Relaxed structures from a DFT study of an O vacancy in amorphous In-Ga-Zn oxide (In:Ga:Zn = 3:1:2)

They can include metastable forms and reference structures, such as a clean host or a free molecule. Learned potentials proposed many of the starting structures, and made any amorphous part.

A periodic cell (Ga12In36O95Zn24, charge +2), relaxed in r2SCAN:
167
Lattice="12.9662 0 0 0 12.9662 0 0 0 12.9662" pbc="T T T"
O 6.96 8.646 0.025
O 2.68 10.434 0.021
Zn 4.447 6.86 0.129
In 10.956 10.365 0.109
Ga 8.468 12.486 0.218
O 8.547 3.326 0.255
Zn 3.407 12.303 0.266
In 10.462 2.402 0.416
In 12.214 5.166 0.55
Zn 7.103 2.185 0.745
O 12.267 12.062 0.734
O 1.053 4.225 0.858
O 6.023 5.772 1.006
O 9.851 8.771 1.124
Zn 8.76 4.963 1.181
O 4.947 11.214 1.224
O 1.795 12.915 1.191
O 9.586 11.476 1.29
O 7.372 0.289 1.501
In 0.785 10.672 1.542
Zn 4.877 4.276 1.591
O 12.199 7.026 1.569
O 10.663 4.327 1.693
O 4.547 7.922 1.808
In 6.737 7.631 1.868
O 1.577 8.641 1.859
In 3.56 9.682 1.959
O 6.071 2.904 2.16
O 10.204 1.395 2.401
O 8.448 6.309 2.519
Ga 1.766 4.18 2.562
In 10.394 7.213 2.623
O 3.42 4.994 2.687
In 5.716 12.423 2.704
In 11.306 12.505 2.676
O 12.052 10.492 2.848
Zn 0.651 7.273 2.941
O 7.149 9.526 2.874
In 9.124 10.112 2.88
O 2.318 10.997 3.13
In 2.108 0.524 3.21
Zn 8.552 0.694 3.202
O 4.191 0.783 3.199
Zn 10.238 3.246 3.197
O 1.557 2.567 3.429
O 0.634 5.381 3.403
In 4.06 6.693 3.702
O 6.145 7.031 3.873
O 12.852 0.288 3.968
O 9.562 11.983 3.969
In 5.387 2.288 4.055
In 7.292 5.239 4.096
O 10.075 8.706 4.131
O 6.86 0.675 4.159
O 8.547 3.457 4.17
O 10.865 6.111 4.389
O 3.872 8.745 4.474
Zn 11.892 9.427 4.508
Zn 2.039 9.555 4.534
O 5.314 11.211 4.484
Zn 0.011 2.211 4.584
O 11.443 3.427 4.714
O 5.538 4.235 4.66
Ga 12.352 5.071 4.704
O 0.582 8.263 4.665
In 6.139 9.143 4.679
O 2.263 0.275 5.397
O 3.545 6.271 5.699
O 7.771 10.409 5.745
In 6.786 12.275 5.749
In 3.643 11.658 5.772
In 0.261 12.223 5.809
In 9.506 3.768 5.947
O 8.152 5.687 5.959
O 11.661 10.735 5.978
In 10.085 6.941 6.128
O 1.693 10.722 6.105
In 9.706 11.422 6.083
O 0.29 5.636 6.179
O 4.425 2.282 6.331
In 4.296 4.458 6.394
Ga 0.528 7.427 6.41
O 0.386 2.533 6.463
O 8.516 0.088 6.645
O 6.214 8.113 6.568
In 4.045 7.961 6.84
O 11.779 8.034 6.779
In 2.319 1.86 6.85
O 5.171 12.562 6.981
O 10.477 5.07 7.181
O 4.023 10.074 7.2
Ga 7.104 6.563 7.311
Zn 7.764 9.369 7.413
O 12.316 0.052 7.477
O 2.492 3.915 7.533
O 8.826 7.743 7.534
O 1.858 8.132 7.494
Zn 11.894 1.918 7.626
O 9.934 2.417 7.551
O 5.748 5.241 7.636
Zn 0.527 4.488 7.715
Zn 2.013 10.098 8.02
O 9.637 10.457 8.05
In 5.259 1.373 8.144
In 11.548 9.639 8.052
Ga 8.745 1.096 8.156
O 2.224 0.618 8.563
O 7.206 2.031 8.636
Ga 10.414 4.204 8.803
O 12.141 3.481 8.928
O 4.263 7.575 8.905
In 4.975 10.887 8.864
O 0.521 6.082 9.012
O 0.247 10.615 8.954
O 6.889 10.043 9.051
O 7.157 6.794 9.236
In 0.425 12.711 9.289
Zn 2.679 3.565 9.403
Zn 9.129 7.298 9.448
In 2.304 7.055 9.454
O 4.288 2.497 9.579
In 5.237 5.691 9.627
O 5.239 12.777 9.602
O 9.017 12.934 9.589
O 2.968 10.946 9.686
O 10.459 5.888 9.838
O 11.714 8.454 9.843
In 8.715 10.774 9.997
O 11.798 0.931 10.104
O 9.173 3.524 10.057
Ga 12.144 6.673 10.109
O 3.223 5.291 10.224
Zn 3.163 0.09 10.264
Ga 7.48 2.868 10.306
In 6.449 8.412 10.554
O 8.641 8.737 10.723
Zn 0.082 9.638 10.662
Ga 10.382 0.086 10.844
O 6.298 4.197 10.825
In 12.573 2.749 10.921
O 1.59 3.158 10.922
O 1.843 8.586 10.89
Ga 3.12 9.917 11.241
O 4.992 9.888 11.177
O 10.46 11.203 11.186
O 1.288 12.764 11.243
Zn 6.114 12.868 11.284
Zn 9.635 4.865 11.423
O 5.478 6.811 11.446
In 4.775 2.52 11.578
O 6.783 1.725 11.678
O 12.823 6.376 11.826
O 7.431 11.576 11.929
O 4.241 0.45 11.96
O 11.243 3.966 12.018
In 2.288 4.689 12.168
Zn 6.801 5.517 12.2
O 9.603 0.73 12.378
O 8.676 6.128 12.466
Zn 8.807 8.098 12.577
O 12.832 9.618 12.616
Ga 0.489 0.293 12.83
O 12.424 1.775 12.834
Zn 6.09 10.338 12.848
O 3.968 3.734 12.933
O 2.601 6.592 12.877
In 0.971 7.83 12.9

A periodic cell (Ga12In36O95Zn24, charge +2), relaxed in HSE06:
167
Lattice="12.9662 0 0 0 12.9662 0 0 0 12.9662" pbc="T T T"
Zn 4.449 6.871 0.132
O 6.95 8.637 0.067
In 10.959 10.369 0.107
Ga 8.476 12.483 0.212
O 8.572 3.31 0.268
Zn 3.4 12.318 0.259
In 10.477 2.391 0.423
In 12.201 5.176 0.554
Zn 7.123 2.174 0.742
O 12.283 12.051 0.749
O 1.056 4.286 0.867
O 6 5.79 0.99
O 9.852 8.787 1.111
Zn 8.785 4.957 1.182
O 4.95 11.215 1.216
O 1.803 12.928 1.212
O 9.592 11.476 1.284
O 7.369 0.267 1.498
Zn 4.869 4.286 1.581
O 12.137 7 1.603
In 0.771 10.655 1.56
O 10.676 4.291 1.689
O 4.523 7.928 1.848
O 1.55 8.628 1.801
In 6.717 7.618 1.889
In 3.541 9.679 1.861
O 6.061 2.904 2.13
O 10.217 1.374 2.407
O 8.44 6.296 2.525
Ga 1.762 4.21 2.571
In 10.36 7.227 2.647
O 3.423 5.007 2.7
In 5.692 12.411 2.707
In 11.321 12.499 2.691
Zn 0.614 7.289 2.922
O 7.151 9.496 2.904
In 9.109 10.111 2.851
O 12.075 10.515 2.869
O 2.34 10.932 3.084
In 2.116 0.571 3.21
Zn 8.557 0.634 3.18
O 4.197 0.796 3.193
Zn 10.239 3.225 3.204
O 1.546 2.587 3.41
O 0.639 5.402 3.427
In 4.067 6.68 3.739
O 6.143 7.005 3.878
O 12.862 0.293 3.977
In 5.425 2.285 4.012
O 9.562 11.96 3.96
O 6.853 0.654 4.145
In 7.303 5.24 4.13
O 10.073 8.742 4.097
O 8.559 3.475 4.188
O 10.852 6.139 4.417
Zn 11.881 9.441 4.522
Zn 2.074 9.549 4.526
O 5.302 11.212 4.486
Zn 0.016 2.223 4.587
O 3.893 8.696 4.588
O 11.446 3.444 4.716
O 5.572 4.189 4.688
Ga 12.339 5.093 4.704
O 0.588 8.28 4.651
In 6.127 9.139 4.689
O 2.279 0.285 5.383
O 3.573 6.228 5.72
In 6.778 12.274 5.742
O 7.753 10.414 5.755
In 3.651 11.674 5.789
In 0.271 12.231 5.808
In 9.515 3.751 5.956
O 8.154 5.677 5.983
O 11.649 10.768 5.983
O 1.708 10.743 6.084
In 9.684 11.402 6.071
O 0.254 5.66 6.19
In 10.103 6.907 6.182
O 4.409 2.279 6.383
In 4.314 4.431 6.417
Ga 0.522 7.447 6.387
O 0.397 2.539 6.46
O 8.509 0.067 6.639
O 6.216 8.102 6.564
In 4.038 7.961 6.82
O 11.775 8.065 6.757
In 2.313 1.86 6.863
O 5.18 12.572 6.972
O 10.467 5.046 7.195
O 4.025 10.084 7.21
Ga 7.095 6.556 7.314
Zn 7.756 9.353 7.409
O 12.37 0.066 7.482
O 9.928 2.392 7.534
O 8.832 7.735 7.54
O 1.851 8.131 7.478
Zn 11.901 1.921 7.622
O 2.488 3.907 7.551
Zn 0.538 4.498 7.713
O 5.753 5.227 7.654
In 11.554 9.656 8.04
Zn 2.019 10.099 8.004
O 9.645 10.452 8.047
Ga 8.739 1.082 8.144
In 5.258 1.369 8.153
O 2.22 0.618 8.559
O 7.203 2.015 8.637
Ga 10.421 4.204 8.822
O 12.133 3.471 8.939
O 4.242 7.561 8.875
O 0.245 10.626 8.944
In 4.979 10.891 8.859
O 0.525 6.08 9.041
O 6.89 10.049 9.049
O 7.146 6.81 9.228
In 0.44 12.713 9.299
Zn 2.697 3.565 9.421
In 2.305 7.047 9.439
Zn 9.12 7.302 9.456
O 4.263 2.437 9.613
In 5.233 5.711 9.627
O 5.253 12.767 9.591
O 9.027 12.922 9.575
O 2.98 10.953 9.676
O 10.459 5.891 9.843
O 11.713 8.456 9.812
O 9.158 3.535 10.044
In 8.722 10.767 9.984
O 11.81 0.914 10.123
Ga 12.138 6.682 10.114
O 3.234 5.298 10.221
Zn 3.179 0.118 10.255
Ga 7.466 2.881 10.29
In 6.451 8.421 10.535
Zn 0.076 9.632 10.645
O 8.619 8.743 10.731
Ga 10.377 0.081 10.841
O 6.287 4.206 10.811
In 12.572 2.737 10.928
O 1.563 3.202 10.926
O 1.847 8.591 10.862
Ga 3.127 9.918 11.211
O 4.998 9.875 11.164
O 10.437 11.202 11.197
O 1.294 12.784 11.25
Zn 6.121 12.883 11.276
Zn 9.645 4.848 11.429
O 5.484 6.837 11.431
In 4.782 2.522 11.589
O 6.779 1.745 11.668
O 12.776 6.415 11.848
O 7.43 11.585 11.93
O 4.252 0.458 11.959
O 11.256 3.959 12.023
In 2.295 4.695 12.172
Zn 6.795 5.538 12.189
O 9.609 0.728 12.377
O 8.674 6.113 12.467
Zn 8.785 8.089 12.59
O 12.823 9.621 12.601
Ga 0.497 0.288 12.843
O 12.43 1.767 12.839
O 2.607 6.609 12.823
Zn 6.103 10.336 12.835
O 3.958 3.727 12.926
In 0.98 7.842 12.855
O 2.689 10.44 12.95

A periodic cell (Ga12In36O95Zn24, charge +2), relaxed in r2SCAN:
167
Lattice="12.9662 0 0 0 12.9662 0 0 0 12.9662" pbc="T T T"
O 6.957 8.641 0.017
O 2.686 10.448 0.046
Zn 4.422 6.856 0.117
In 10.969 10.336 0.121
Ga 8.46 12.441 0.225
Zn 3.425 12.299 0.288
In 10.459 2.298 0.4
O 8.61 3.277 0.438
In 12.216 5.196 0.574
O 12.272 12.064 0.736
Zn 7.101 2.163 0.776
O 1.028 4.199 0.872
O 6.035 5.746 1.014
O 9.872 8.723 1.116
Zn 8.682 5.01 1.191
O 1.81 12.943 1.187
O 4.949 11.211 1.258
O 9.595 11.448 1.288
O 7.399 0.272 1.519
O 12.289 7.097 1.548
In 0.808 10.678 1.538
Zn 4.859 4.276 1.597
O 10.61 4.768 1.839
O 4.553 7.918 1.758
In 6.719 7.641 1.868
O 1.618 8.666 1.899
O 5.991 2.844 2.141
In 3.583 9.687 2.06
O 10.244 1.446 2.413
O 8.385 6.358 2.549
Ga 1.756 4.173 2.572
In 10.423 7.086 2.599
O 3.405 5.001 2.694
In 5.736 12.43 2.721
In 11.315 12.495 2.682
O 12.055 10.483 2.834
O 7.152 9.543 2.87
In 9.15 10.06 2.867
Zn 0.677 7.289 2.97
Zn 10.229 3.37 3.104
In 2.104 0.504 3.224
Zn 8.579 0.711 3.212
O 2.285 11.063 3.158
O 4.189 0.748 3.263
O 1.56 2.56 3.446
O 0.63 5.386 3.407
In 4.03 6.73 3.667
O 6.105 7.062 3.89
O 12.846 0.283 3.98
O 9.573 11.982 3.955
In 5.374 2.284 4.072
O 8.553 3.497 4.137
In 7.272 5.275 4.113
O 10.095 8.653 4.101
O 6.878 0.69 4.17
O 3.84 8.822 4.296
O 10.882 6.111 4.44
Zn 11.882 9.411 4.488
Zn 2.003 9.586 4.541
O 5.325 11.214 4.502
Zn 12.959 2.204 4.58
O 11.437 3.432 4.662
O 5.527 4.24 4.653
Ga 12.366 5.068 4.723
O 0.577 8.267 4.694
In 6.142 9.154 4.677
O 2.246 0.28 5.423
O 3.548 6.334 5.685
O 7.779 10.413 5.748
In 3.642 11.671 5.771
In 0.254 12.216 5.819
In 6.79 12.282 5.757
In 9.533 3.773 5.91
O 8.142 5.693 5.972
O 11.659 10.72 5.973
In 10.083 6.952 6.143
O 1.695 10.727 6.129
In 9.711 11.421 6.074
O 0.315 5.634 6.189
O 4.414 2.3 6.336
In 4.268 4.484 6.37
Ga 0.53 7.427 6.436
O 0.363 2.549 6.466
O 8.528 0.092 6.638
O 6.209 8.127 6.573
O 11.783 8.019 6.823
In 2.302 1.874 6.85
In 4.062 7.952 6.904
O 5.17 12.568 6.988
O 10.472 5.063 7.184
O 4.035 10.067 7.187
Ga 7.098 6.57 7.316
Zn 7.768 9.378 7.417
O 12.309 0.052 7.486
O 2.486 3.928 7.534
O 8.818 7.744 7.548
O 1.869 8.13 7.519
Zn 11.886 1.917 7.636
O 9.925 2.427 7.552
O 5.702 5.281 7.623
Zn 0.515 4.492 7.734
Zn 2.013 10.097 8.033
O 9.632 10.457 8.05
In 5.243 1.38 8.149
In 11.543 9.641 8.066
Ga 8.745 1.093 8.153
O 2.224 0.639 8.574
O 7.202 2.023 8.64
Ga 10.391 4.188 8.799
In 4.97 10.893 8.866
O 12.124 3.481 8.95
O 0.516 6.09 9.015
O 4.264 7.597 8.959
O 0.243 10.617 8.964
O 6.878 10.039 9.056
O 7.144 6.781 9.242
In 0.429 12.715 9.292
Zn 2.673 3.561 9.407
In 2.294 7.063 9.488
Zn 9.114 7.281 9.459
O 4.287 2.504 9.595
In 5.223 5.684 9.63
O 5.233 12.783 9.611
O 9.013 12.92 9.581
O 2.969 10.941 9.689
O 10.453 5.873 9.85
O 11.707 8.454 9.862
In 8.707 10.756 10.001
O 11.794 0.925 10.118
O 9.178 3.508 10.09
Ga 12.136 6.673 10.113
O 3.209 5.29 10.227
Zn 3.164 0.093 10.277
Ga 7.475 2.861 10.303
In 6.43 8.41 10.561
O 8.627 8.722 10.723
Zn 0.089 9.631 10.67
Ga 10.382 0.05 10.829
O 6.295 4.192 10.821
In 12.549 2.755 10.939
O 1.565 3.162 10.918
O 1.841 8.589 10.917
O 4.983 9.892 11.19
O 10.457 11.174 11.187
O 1.296 12.761 11.239
Ga 3.112 9.926 11.266
Zn 6.116 12.874 11.293
Zn 9.654 4.867 11.442
O 5.456 6.806 11.448
In 4.777 2.522 11.597
O 6.796 1.738 11.701
O 12.819 6.356 11.823
O 7.414 11.561 11.932
O 4.25 0.453 11.976
O 11.212 3.933 12.114
In 2.258 4.684 12.173
Zn 6.772 5.52 12.193
O 9.581 0.683 12.359
O 8.644 6.112 12.45
Zn 8.801 8.09 12.579
O 12.849 9.624 12.623
Ga 0.506 0.281 12.831
O 12.429 1.758 12.838
O 3.954 3.752 12.926
O 2.571 6.577 12.895
In 0.949 7.825 12.948
Zn 6.065 10.326 12.865

A periodic cell (Ga12In36O95Zn24, charge +2), relaxed in HSE06:
167
Lattice="12.9662 0 0 0 12.9662 0 0 0 12.9662" pbc="T T T"
Zn 4.414 6.879 0.146
O 6.936 8.634 0.064
In 10.965 10.339 0.107
Ga 8.464 12.435 0.22
Zn 3.413 12.332 0.271
In 10.472 2.27 0.403
O 8.646 3.252 0.49
In 12.205 5.2 0.579
Zn 7.122 2.151 0.774
O 12.276 12.052 0.751
O 1.034 4.257 0.876
O 5.982 5.792 0.995
O 9.873 8.736 1.093
Zn 8.714 5.01 1.186
O 4.958 11.225 1.226
O 1.804 12.928 1.218
O 9.595 11.441 1.281
O 7.393 0.25 1.516
Zn 4.847 4.292 1.586
O 12.255 7.092 1.555
In 0.784 10.671 1.569
O 1.59 8.668 1.838
O 10.623 4.77 1.855
In 6.698 7.635 1.902
O 4.517 7.941 1.852
In 3.546 9.703 1.886
O 5.995 2.867 2.108
O 10.26 1.424 2.415
O 8.375 6.349 2.547
Ga 1.754 4.204 2.578
In 10.407 7.092 2.61
O 3.408 5.018 2.708
In 5.711 12.406 2.724
In 11.33 12.491 2.703
In 9.138 10.053 2.84
O 7.154 9.515 2.908
O 12.089 10.515 2.875
Zn 0.652 7.308 2.953
Zn 10.224 3.355 3.105
O 2.349 10.977 3.113
In 2.122 0.551 3.227
Zn 8.585 0.65 3.189
O 4.203 0.772 3.229
O 1.549 2.578 3.418
O 0.634 5.407 3.423
In 4.046 6.697 3.745
O 6.111 7.028 3.901
O 9.576 11.958 3.946
O 12.864 0.285 3.988
In 5.42 2.282 4.019
In 7.291 5.27 4.143
O 10.106 8.679 4.051
O 6.871 0.665 4.151
O 8.566 3.509 4.157
O 10.871 6.138 4.457
Zn 11.876 9.42 4.511
Zn 2.068 9.57 4.536
O 5.311 11.213 4.503
Zn 12.965 2.216 4.577
O 3.882 8.713 4.596
O 11.44 3.446 4.659
O 5.57 4.192 4.683
Ga 12.353 5.086 4.715
O 0.597 8.285 4.675
In 6.129 9.145 4.696
O 2.271 0.289 5.404
O 3.563 6.237 5.728
In 6.786 12.28 5.748
O 7.763 10.418 5.76
In 3.655 11.683 5.802
In 0.265 12.224 5.819
In 9.545 3.753 5.917
O 8.15 5.686 5.992
O 11.647 10.755 5.979
O 1.71 10.75 6.103
In 9.69 11.403 6.067
O 0.275 5.655 6.196
In 10.097 6.913 6.192
O 4.399 2.288 6.387
In 4.304 4.437 6.412
Ga 0.522 7.445 6.406
O 0.374 2.549 6.457
O 8.524 0.077 6.629
O 6.214 8.109 6.576
In 4.032 7.972 6.826
O 11.776 8.055 6.781
In 2.297 1.868 6.863
O 5.188 12.586 6.975
O 10.466 5.037 7.194
O 4.027 10.095 7.226
Ga 7.086 6.556 7.32
Zn 7.751 9.354 7.412
O 12.364 0.065 7.492
O 9.921 2.407 7.54
O 1.85 8.139 7.493
Zn 11.899 1.92 7.633
O 2.48 3.904 7.561
O 8.827 7.734 7.555
Zn 0.533 4.5 7.726
O 5.742 5.227 7.655
In 11.55 9.653 8.05
Zn 2.018 10.105 8.017
O 9.643 10.45 8.046
Ga 8.736 1.083 8.14
In 5.243 1.375 8.158
O 2.217 0.634 8.568
O 7.198 2.012 8.641
Ga 10.397 4.182 8.812
O 4.237 7.565 8.879
In 4.971 10.888 8.888
O 12.116 3.466 8.963
O 0.519 6.087 9.031
O 0.239 10.626 8.954
O 6.883 10.044 9.054
O 7.132 6.801 9.239
In 0.445 12.712 9.305
Zn 2.687 3.561 9.433
In 2.296 7.059 9.45
Zn 9.107 7.287 9.466
O 4.263 2.444 9.629
In 5.21 5.714 9.623
O 5.248 12.773 9.601
O 9.023 12.91 9.561
O 2.967 10.962 9.692
O 10.453 5.874 9.85
O 11.707 8.451 9.825
In 8.714 10.748 9.98
O 11.808 0.905 10.144
O 9.159 3.523 10.078
Ga 12.133 6.676 10.107
O 3.214 5.302 10.226
Zn 3.179 0.129 10.268
Ga 7.454 2.89 10.281
In 6.435 8.416 10.539
Zn 0.087 9.615 10.648
O 8.605 8.728 10.735
Ga 10.375 0.044 10.82
O 6.276 4.212 10.809
O 1.537 3.212 10.932
O 1.843 8.586 10.88
In 12.55 2.742 10.95
Ga 3.11 9.92 11.228
O 4.984 9.877 11.159
O 10.431 11.173 11.191
O 1.302 12.79 11.253
Zn 6.127 12.906 11.281
Zn 9.67 4.86 11.441
O 5.438 6.846 11.434
In 4.782 2.538 11.607
O 6.793 1.771 11.692
O 12.77 6.38 11.835
O 7.41 11.577 11.926
O 4.261 0.476 11.972
O 11.216 3.916 12.126
In 2.265 4.708 12.176
Zn 6.746 5.559 12.18
O 9.583 0.676 12.353
O 8.631 6.091 12.446
Zn 8.77 8.078 12.594
O 12.838 9.63 12.606
Ga 0.505 0.272 12.847
Zn 6.083 10.331 12.832
O 12.435 1.751 12.852
O 3.94 3.754 12.92
O 2.566 6.61 12.862
In 0.922 7.826 12.92
O 2.696 10.463 12.963

A periodic cell (Ga12In36O95Zn24, charge +2), relaxed in r2SCAN:
167
Lattice="12.9662 0 0 0 12.9662 0 0 0 12.9662" pbc="T T T"
Zn 4.518 6.962 0.074
O 6.769 8.527 0.096
Zn 3.55 12.324 0.24
In 10.546 2.237 0.41
O 8.702 3.164 0.411
Ga 8.685 12.155 0.387
In 12.169 5.397 0.583
Zn 7.219 2.006 0.764
O 1.017 4.434 0.815
O 12.405 12.151 0.843
O 5.939 5.771 0.939
O 1.968 0.035 1.116
Zn 8.632 4.9 1.145
In 11.133 9.418 1.07
O 9.466 8.267 1.218
O 5.003 11.177 1.163
In 0.884 10.752 1.446
Zn 4.865 4.256 1.531
O 7.553 0.132 1.561
O 9.707 11.119 1.556
O 12.024 7.326 1.677
O 1.606 8.66 1.701
O 10.598 4.811 1.854
In 6.732 7.59 1.944
O 4.492 7.889 1.864
In 3.583 9.685 1.87
O 6.152 2.916 2.061
O 10.327 1.448 2.442
Ga 1.73 4.229 2.512
O 8.226 6.104 2.596
O 3.409 4.979 2.656
In 10.198 6.905 2.739
In 5.832 12.295 2.694
In 11.329 12.396 2.655
O 12.114 10.281 2.768
Zn 0.627 7.396 2.855
O 7.082 9.528 2.924
O 4.294 0.728 3.034
Zn 10.268 3.376 3.108
O 2.357 10.975 3.066
In 2.192 0.522 3.154
Zn 8.659 0.807 3.291
O 1.536 2.58 3.324
O 0.596 5.471 3.339
In 8.939 10.209 3.518
In 3.973 6.697 3.703
O 12.948 0.149 3.851
In 5.454 2.213 3.895
O 6.053 6.979 3.925
O 6.917 0.635 4.152
O 8.592 3.379 4.167
In 7.188 5.138 4.16
O 10.085 8.584 4.19
O 9.722 12.143 4.161
Zn 12.913 2.102 4.358
O 10.81 5.973 4.518
O 5.324 11.205 4.499
O 0.665 8.269 4.644
O 3.825 8.735 4.596
Zn 11.899 9.351 4.551
Zn 2.03 9.661 4.558
O 11.531 3.417 4.66
O 5.468 4.089 4.659
Ga 12.409 5.076 4.705
In 6.037 9.11 4.695
O 2.419 0.282 5.284
O 7.84 10.394 5.534
O 3.47 6.242 5.707
In 3.676 11.648 5.793
In 6.857 12.241 5.761
In 9.57 3.823 5.904
O 11.784 10.734 5.913
In 0.299 12.411 5.875
O 8.142 5.65 5.957
O 0.341 5.62 6.197
In 10.118 6.969 6.169
O 1.681 10.822 6.16
O 0.274 1.742 6.257
In 4.191 4.413 6.364
Ga 0.627 7.428 6.37
In 10.101 11.899 6.372
O 4.358 2.291 6.508
O 6.221 8.112 6.566
O 8.472 0.175 6.724
O 11.865 8.024 6.731
In 2.289 1.791 6.819
In 4.045 7.978 6.827
O 5.202 12.577 6.956
O 10.501 5.091 7.208
O 4.025 10.095 7.247
Ga 7.092 6.55 7.26
Zn 7.937 9.452 7.256
O 2.263 3.821 7.495
O 5.671 5.239 7.542
O 8.848 7.767 7.525
O 1.904 8.146 7.512
O 11.789 12.86 7.47
Zn 11.832 1.868 7.619
O 9.905 2.485 7.577
Zn 0.475 4.679 7.89
In 11.584 9.649 7.958
O 9.661 10.507 7.961
Zn 2.002 10.174 8.08
Ga 8.682 1.198 8.231
In 5.328 1.367 8.177
O 1.917 0.527 8.455
O 7.192 2.231 8.632
Ga 10.392 4.178 8.799
In 5.056 11.022 8.817
O 12.16 3.47 8.869
O 4.366 7.615 8.901
O 6.937 10.028 8.879
O 0.174 10.593 9.032
O 0.528 6.2 9.132
O 7.196 6.671 9.154
In 0.2 12.664 9.312
Zn 2.652 3.488 9.355
Zn 9.154 7.322 9.439
In 5.253 5.63 9.548
In 2.385 7.112 9.488
O 5.854 12.768 9.478
O 8.927 0.048 9.647
O 3.037 11.165 9.636
O 4.011 2.104 9.656
O 11.437 8.473 9.773
O 10.468 5.858 9.858
In 8.708 10.746 9.947
O 11.71 1.026 10.103
O 9.224 3.473 10.134
O 3.239 5.229 10.072
Ga 12.087 6.786 10.141
Zn 2.968 0.244 10.223
In 6.3 8.383 10.219
Ga 7.507 2.878 10.363
O 8.479 8.707 10.687
Ga 10.353 0.042 10.829
O 6.184 4.102 10.798
O 1.946 8.7 10.778
Zn 12.155 9.973 10.839
In 12.549 2.801 10.937
O 1.549 3.221 10.901
O 10.597 11.178 10.853
O 5.031 9.945 11.046
Ga 3.146 10.059 11.13
O 1.212 12.865 11.206
O 5.477 6.815 11.324
Zn 6.329 12.82 11.289
Zn 9.699 4.861 11.455
In 4.784 2.404 11.588
O 6.84 1.723 11.73
O 4.349 0.311 11.801
O 12.703 6.612 11.888
O 7.584 11.463 11.996
O 11.274 3.999 12.148
In 2.331 4.697 12.134
Zn 6.698 5.505 12.132
O 8.555 5.999 12.421
O 9.739 0.471 12.51
Zn 8.567 8.008 12.494
O 2.69 6.648 12.629
In 1.15 8.013 12.654
O 12.692 9.618 12.673
Zn 6.125 10.265 12.744
Ga 0.554 0.343 12.868
O 12.514 1.842 12.854
O 3.911 3.61 12.924
O 2.695 10.472 12.911
